Relaxed structures: F-43m InAs(111)A on P63/mmc BN(0001)

4 cells of InAs(111)A on 12 of BN(0001), with [1-10] along [1-100]; the film is strained by +0.7% and +0.7% in the plane and −0.4% along its normal. The learned potential PET-MAD placed the film on the substrate, for up to three pairs of terminations. DFT then relaxed up to 6 Å on each side of the interface, with the rest of the substrate held and the rest of the film rigid, and the same atoms of each slab alone.

The interface (28 As, 72 B, 28 In and 72 N atoms), relaxed in r2SCAN+rVV10:
200
Lattice="0 8.6682 0 -7.5069 -4.3341 0 0 0 56" pbc="T T F"
B -7.49 -2.889 6.774
N -7.49 -1.444 6.773
N -4.988 -1.444 6.773
B -6.239 -0.722 6.774
B -3.737 -0.722 6.774
N -6.239 0.723 6.773
N -3.737 0.723 6.773
N -1.235 0.723 6.773
B -7.49 1.445 6.774
B -4.988 1.445 6.774
B -2.486 1.445 6.774
N -7.49 2.89 6.773
N -4.988 2.89 6.773
N -2.486 2.89 6.773
B -6.239 3.612 6.774
B -3.737 3.612 6.774
B -1.234 3.612 6.774
N -6.239 5.057 6.773
N -3.737 5.057 6.773
N -1.235 5.057 6.773
B -4.988 5.779 6.774
B -2.486 5.779 6.774
N -2.486 7.224 6.773
B -1.234 7.946 6.774
B -5.014 -1.454 10.096
N -6.266 -0.732 10.096
N -3.763 -0.731 10.096
B -6.265 0.713 10.096
B -3.763 0.713 10.096
B -1.261 0.713 10.096
N -5.014 1.436 10.096
N -2.512 1.436 10.096
N -0.01 1.436 10.096
B -5.014 2.88 10.096
B -2.512 2.88 10.096
B -0.01 2.88 10.096
N -6.266 3.603 10.096
N -3.763 3.603 10.096
N -1.261 3.603 10.096
B -6.265 5.047 10.096
B -3.763 5.047 10.096
B -1.261 5.047 10.096
N -5.014 5.77 10.096
N -2.512 5.77 10.096
N -0.01 5.77 10.096
B -2.512 7.214 10.096
B -0.01 7.214 10.096
N -1.261 7.937 10.096
N -6.256 -3.612 13.465
B -5.005 -2.889 13.465
N -5.005 -1.445 13.465
N -2.502 -1.445 13.465
B -6.256 -0.722 13.465
B -3.753 -0.722 13.465
B -1.251 -0.722 13.465
N -6.256 0.722 13.465
N -3.753 0.722 13.465
N -1.251 0.722 13.465
B -5.005 1.445 13.465
B -2.502 1.445 13.465
B 0 1.445 13.465
N -5.005 2.889 13.465
N -2.502 2.889 13.465
N 0 2.889 13.465
B -6.256 3.612 13.465
B -3.753 3.612 13.465
B -1.251 3.612 13.465
N -3.753 5.056 13.465
N -1.251 5.056 13.465
B -2.502 5.779 13.465
B 0 5.779 13.465
N 0 7.223 13.465
B -6.256 -3.612 16.701
N -5.005 -2.889 16.701
B -5.005 -1.445 16.701
B -2.502 -1.445 16.701
N -6.256 -0.722 16.701
N -3.753 -0.722 16.701
N -1.251 -0.722 16.701
B -6.256 0.722 16.701
B -3.753 0.722 16.701
B -1.251 0.722 16.701
N -5.005 1.445 16.701
N -2.502 1.445 16.701
N 0 1.445 16.701
B -5.005 2.889 16.701
B -2.502 2.889 16.701
B 0 2.889 16.701
N -6.256 3.612 16.701
N -3.753 3.612 16.701
N -1.251 3.612 16.701
B -3.753 5.056 16.701
B -1.251 5.056 16.701
N -2.502 5.779 16.701
N 0 5.779 16.701
B 0 7.223 16.701
N -6.248 -3.607 20.056
B -7.499 -2.884 20.058
B -4.997 -2.885 20.059
N -7.5 -1.44 20.056
N -4.997 -1.441 20.058
N -2.495 -1.439 20.059
B -6.248 -0.718 20.059
B -3.746 -0.718 20.057
B -1.243 -0.718 20.058
N -6.247 0.726 20.058
N -3.746 0.727 20.058
N -1.243 0.727 20.056
B -7.498 1.448 20.057
B -2.494 1.448 20.059
B -4.997 1.45 20.058
N -7.499 2.893 20.058
N -4.997 2.895 20.058
N -2.494 2.893 20.058
B -6.249 3.617 20.059
B -3.745 3.616 20.057
B -1.244 3.617 20.058
N -3.745 5.06 20.059
N -1.244 5.062 20.059
B -2.495 5.784 20.06
B -6.261 -3.585 23.406
N -5.007 -2.864 23.416
B -5.011 -1.421 23.416
B -2.501 -1.421 23.424
N -6.257 -0.697 23.375
N -1.254 -0.697 23.417
B -6.255 0.743 23.417
B -1.252 0.75 23.405
B -3.752 0.753 23.416
N -5.006 1.47 23.424
N -2.504 1.472 23.376
N -0.003 1.471 23.395
B -5.011 2.916 23.418
B -2.499 2.913 23.417
B -0.001 2.914 23.404
N -6.257 3.638 23.376
N -1.252 3.639 23.416
B -3.757 5.085 23.424
B -1.256 5.081 23.423
N -2.506 5.804 23.393
B -0.001 7.254 23.415
N -3.756 -0.695 23.461
N -3.755 3.636 23.462
N -0.001 5.805 23.46
In -3.843 -0.522 26.782
In -7.296 1.468 26.78
In -3.83 3.48 26.781
As -6.412 -0.986 26.894
As -2.172 1.483 26.898
As -6.389 3.914 26.895
As -2.486 5.817 26.946
In -6.25 -0.704 29.56
In -2.478 1.48 29.564
In -6.246 3.656 29.563
In -2.486 5.816 29.633
As -4.995 -2.857 30.479
As -1.232 -0.679 30.478
As -4.993 1.476 30.46
As -1.235 3.641 30.478
In -4.983 -2.841 33.109
In -1.229 -0.674 33.109
In -4.983 1.493 33.109
In -1.229 3.66 33.109
As -7.484 -2.841 33.97
As -3.731 -0.674 33.97
As -7.484 1.493 33.97
As -3.731 3.66 33.97
In -7.485 -2.841 36.608
In -3.731 -0.674 36.608
In -7.485 1.493 36.608
In -3.731 3.66 36.608
As -6.233 -0.674 37.47
As -2.48 1.493 37.47
As -6.233 3.66 37.47
As -2.48 5.827 37.47
In -6.234 -0.674 40.108
In -2.48 1.493 40.108
In -6.234 3.66 40.108
In -2.48 5.827 40.108
As -4.982 -2.841 40.969
As -1.229 -0.674 40.969
As -4.982 1.493 40.969
As -1.229 3.66 40.969
In -4.983 -2.841 43.607
In -1.229 -0.674 43.607
In -4.983 1.493 43.607
In -1.229 3.66 43.607
As -3.729 -0.678 44.382
As -7.49 1.492 44.385
As -3.728 3.664 44.383
As -7.485 -2.842 44.654
In -3.643 -0.847 46.985
In -3.636 3.831 46.985
In -0.174 5.82 46.986
In -7.495 -2.846 47.41
As -6.172 -0.565 47.922
As -2.623 1.489 47.914
As -6.169 3.541 47.913
As -2.48 5.83 48.214
In -4.989 1.491 49.21

The strained slab of F-43m InAs(111)A alone (28 As and 28 In atoms), relaxed in r2SCAN+rVV10:
56
Lattice="0 8.6682 0 -7.5069 -4.3341 0 0 0 35.84" pbc="T T F"
In -3.847 -0.52 6.738
In -7.282 1.465 6.737
In -3.829 3.481 6.741
As -6.415 -0.999 6.79
As -2.175 1.484 6.797
As -6.385 3.915 6.794
As -2.478 5.818 6.838
In -6.255 -0.712 9.461
In -2.478 1.477 9.467
In -6.25 3.656 9.465
In -2.488 5.812 9.529
As -4.997 -2.861 10.38
As -1.236 -0.684 10.38
As -4.998 1.47 10.361
As -1.239 3.638 10.381
In -5 -2.854 13.01
In -1.247 -0.687 13.01
In -5 1.48 13.01
In -1.247 3.647 13.01
As -7.502 -2.854 13.871
As -3.749 -0.687 13.871
As -7.502 1.48 13.871
As -3.749 3.647 13.871
In -7.503 -2.854 16.509
In -3.749 -0.687 16.509
In -7.503 1.48 16.509
In -3.749 3.647 16.509
As -6.251 -0.687 17.371
As -2.498 1.48 17.371
As -6.251 3.647 17.371
As -2.498 5.814 17.371
In -6.251 -0.687 20.009
In -2.498 1.48 20.009
In -6.251 3.647 20.009
In -2.498 5.814 20.009
As -5 -2.854 20.871
As -1.246 -0.687 20.871
As -5 1.48 20.871
As -1.246 3.647 20.871
In -5 -2.854 23.509
In -1.247 -0.687 23.509
In -5 1.48 23.509
In -1.247 3.647 23.509
As -3.747 -0.691 24.283
As -3.745 3.651 24.284
As -0.001 5.813 24.287
As -7.503 -2.855 24.555
In -3.661 -0.86 26.886
In -3.654 3.818 26.886
In -0.192 5.807 26.887
In -0.006 1.475 27.312
As -6.19 -0.578 27.823
As -2.64 1.476 27.816
As -6.187 3.527 27.814
As -2.498 5.817 28.115
In -5.007 1.478 29.111

The interface (28 As, 72 B, 28 In and 72 N atoms), relaxed in r2SCAN+rVV10:
200
Lattice="0 8.6682 0 -7.5069 -4.3341 0 0 0 57.6" pbc="T T F"
B -7.49 -2.889 6.971
N -7.49 -1.444 6.97
N -4.988 -1.444 6.97
B -6.239 -0.722 6.971
B -3.737 -0.722 6.971
N -6.239 0.723 6.97
N -3.737 0.723 6.97
N -1.235 0.723 6.97
B -7.49 1.445 6.971
B -4.988 1.445 6.971
B -2.486 1.445 6.971
N -7.49 2.89 6.97
N -4.988 2.89 6.97
N -2.486 2.89 6.97
B -6.239 3.612 6.971
B -3.737 3.612 6.971
B -1.234 3.612 6.971
N -6.239 5.057 6.97
N -3.737 5.057 6.97
N -1.235 5.057 6.97
B -4.988 5.779 6.971
B -2.486 5.779 6.971
N -2.486 7.224 6.97
B -1.234 7.946 6.971
B -5.014 -1.454 10.293
N -6.266 -0.732 10.293
N -3.763 -0.731 10.293
B -6.265 0.713 10.293
B -3.763 0.713 10.293
B -1.261 0.713 10.293
N -5.014 1.436 10.293
N -2.512 1.436 10.293
N -0.01 1.436 10.293
B -5.014 2.88 10.293
B -2.512 2.88 10.293
B -0.01 2.88 10.293
N -6.266 3.603 10.293
N -3.763 3.603 10.293
N -1.261 3.603 10.293
B -6.265 5.047 10.293
B -3.763 5.047 10.293
B -1.261 5.047 10.293
N -5.014 5.77 10.293
N -2.512 5.77 10.293
N -0.01 5.77 10.293
B -2.512 7.214 10.293
B -0.01 7.214 10.293
N -1.261 7.937 10.293
N -6.256 -3.612 13.662
B -5.005 -2.889 13.662
N -5.005 -1.445 13.662
N -2.502 -1.445 13.662
B -6.256 -0.722 13.662
B -3.753 -0.722 13.662
B -1.251 -0.722 13.662
N -6.256 0.722 13.662
N -3.753 0.722 13.662
N -1.251 0.722 13.662
B -5.005 1.445 13.662
B -2.502 1.445 13.662
B 0 1.445 13.662
N -5.005 2.889 13.662
N -2.502 2.889 13.662
N 0 2.889 13.662
B -6.256 3.612 13.662
B -3.753 3.612 13.662
B -1.251 3.612 13.662
N -3.753 5.056 13.662
N -1.251 5.056 13.662
B -2.502 5.779 13.662
B 0 5.779 13.662
N 0 7.223 13.662
B -6.256 -3.612 16.898
N -5.005 -2.889 16.898
B -5.005 -1.445 16.898
B -2.502 -1.445 16.898
N -6.256 -0.722 16.898
N -3.753 -0.722 16.898
N -1.251 -0.722 16.898
B -6.256 0.722 16.898
B -3.753 0.722 16.898
B -1.251 0.722 16.898
N -5.005 1.445 16.898
N -2.502 1.445 16.898
N 0 1.445 16.898
B -5.005 2.889 16.898
B -2.502 2.889 16.898
B 0 2.889 16.898
N -6.256 3.612 16.898
N -3.753 3.612 16.898
N -1.251 3.612 16.898
B -3.753 5.056 16.898
B -1.251 5.056 16.898
N -2.502 5.779 16.898
N 0 5.779 16.898
B 0 7.223 16.898
N -6.262 -3.604 20.213
B -5.011 -2.882 20.216
N -5.012 -1.437 20.22
N -2.51 -1.439 20.221
B -6.263 -0.715 20.218
B -3.76 -0.715 20.219
B -1.259 -0.716 20.216
N -6.263 0.73 20.215
N -3.759 0.729 20.217
N -1.257 0.729 20.219
B -5.011 1.451 20.215
B -2.508 1.451 20.218
B -0.007 1.452 20.217
N -5.012 2.896 20.209
N -2.51 2.896 20.219
N -0.007 2.897 20.22
B -6.263 3.619 20.212
B -3.762 3.619 20.215
B -1.259 3.618 20.219
N -3.76 5.063 20.218
N -1.258 5.063 20.22
B -2.509 5.785 20.219
B -0.007 5.786 20.215
N -0.008 7.231 20.213
N -6.269 3.637 23.434
B -6.269 -3.591 23.503
N -5.018 -2.867 23.539
N -1.263 -0.701 23.546
B -6.266 0.746 23.517
B -3.767 0.746 23.533
B -1.264 0.744 23.546
N -5.016 1.467 23.483
N -0.014 1.467 23.544
B -5.018 2.913 23.483
B -2.516 2.913 23.545
N -3.766 3.635 23.515
B -3.767 5.078 23.54
N -0.011 5.802 23.524
B -0.009 7.247 23.501
B -5.018 -1.423 23.552
B -2.515 -1.422 23.561
N -6.269 -0.7 23.553
N -3.766 -0.7 23.565
N -2.515 1.468 23.554
B -0.013 2.912 23.555
N -1.264 3.636 23.566
B -1.262 5.081 23.553
N -2.515 5.801 23.567
As -5.658 2.901 26.656
In -4.522 0.968 28.282
In -4.547 4.848 28.273
In -0.408 7.263 28.271
As -3.164 -1.427 28.872
In -0.638 2.958 29.303
As -6.909 -3.589 29.486
As -6.88 0.812 29.519
As -3.17 2.921 29.492
In -3.158 -1.403 31.769
In -6.916 -3.564 32.102
In -6.917 0.755 32.124
In -3.15 2.93 32.105
As -5.66 -1.403 32.898
As -1.907 0.764 32.898
As -5.66 2.931 32.898
As -1.907 5.098 32.898
In -5.661 -1.403 35.536
In -1.907 0.764 35.536
In -5.661 2.931 35.536
In -1.907 5.098 35.536
As -4.409 0.764 36.397
As -0.656 2.931 36.397
As -4.409 5.098 36.397
As -0.656 7.265 36.397
In -4.409 0.764 39.035
In -0.656 2.931 39.035
In -4.409 5.098 39.035
In -0.656 7.265 39.035
As -6.911 -3.571 39.897
As -3.158 -1.403 39.897
As -6.911 0.764 39.897
As -3.158 2.931 39.897
In -6.912 -3.57 42.535
In -3.158 -1.403 42.535
In -6.912 0.764 42.535
In -3.158 2.931 42.535
As -5.66 -1.403 43.396
As -1.907 0.764 43.396
As -5.66 2.931 43.396
As -1.907 5.098 43.396
In -5.691 -1.408 46.033
In -1.913 0.772 46.034
In -5.673 2.925 46.021
In -1.913 5.075 46.034
As -4.412 0.739 46.905
As -0.67 2.923 46.87
As -4.412 5.111 46.902
As -0.691 7.256 46.899
In -4.662 1.168 49.496
In -0.671 2.93 49.502
In -4.671 4.666 49.49
In -0.169 7.256 49.486
As -6.963 -3.519 50.648
As -3.109 2.92 50.646
As -6.954 0.702 50.652

The strained slab of F-43m InAs(111)A alone (28 As and 28 In atoms), relaxed in r2SCAN+rVV10:
56
Lattice="0 8.6682 0 -7.5069 -4.3341 0 0 0 38.4" pbc="T T F"
As -5.68 2.925 7.129
In -4.55 0.997 8.792
In -4.564 4.853 8.79
In -0.408 7.273 8.792
As -3.178 -1.409 9.393
In -0.654 2.957 9.826
As -6.917 -3.584 10.02
As -6.898 0.815 10.041
As -3.188 2.932 10.019
In -3.173 -1.395 12.276
In -6.933 -3.555 12.629
In -6.933 0.762 12.644
In -3.165 2.938 12.628
As -5.676 -1.395 13.412
As -1.923 0.772 13.412
As -5.676 2.939 13.412
As -1.923 5.106 13.412
In -5.677 -1.395 16.05
In -1.923 0.772 16.05
In -5.677 2.939 16.05
In -1.923 5.106 16.05
As -4.425 0.772 16.912
As -0.672 2.939 16.912
As -4.425 5.106 16.912
As -0.672 7.273 16.912
In -4.426 0.772 19.55
In -0.672 2.939 19.55
In -4.426 5.106 19.55
In -0.672 7.273 19.55
As -6.927 -3.562 20.411
As -3.174 -1.395 20.411
As -6.927 0.772 20.411
As -3.174 2.939 20.411
In -6.928 -3.562 23.049
In -3.174 -1.395 23.049
In -6.928 0.772 23.049
In -3.174 2.939 23.049
As -5.676 -1.395 23.911
As -1.923 0.772 23.911
As -5.676 2.939 23.911
As -1.923 5.106 23.911
In -5.707 -1.4 26.548
In -1.929 0.781 26.548
In -5.689 2.934 26.536
In -1.929 5.083 26.548
As -4.428 0.748 27.42
As -0.686 2.932 27.385
As -4.428 5.119 27.416
As -0.707 7.264 27.413
In -4.678 1.177 30.011
In -0.688 2.938 30.017
In -4.687 4.674 30.005
In -0.185 7.265 30
As -6.979 -3.51 31.163
As -6.97 0.71 31.166
As -3.125 2.928 31.161
